Relaxed structures from a DFT study of the gas-phase abstraction SiH2Cl2 + CH3 → SiH2Cl + CH3Cl

They can include metastable forms and fragments. Learned potentials proposed many of the starting structures.

A free molecule (1 Cl, 2 H and 1 Si atoms, doublet), relaxed in ωB97X-D3(BJ):
4
pbc="F F F"
Si -0.186 0.209 -0.347
H 0.861 -0.572 -1.058
H -1.321 -0.661 0.061
Cl 0.647 1.024 1.343
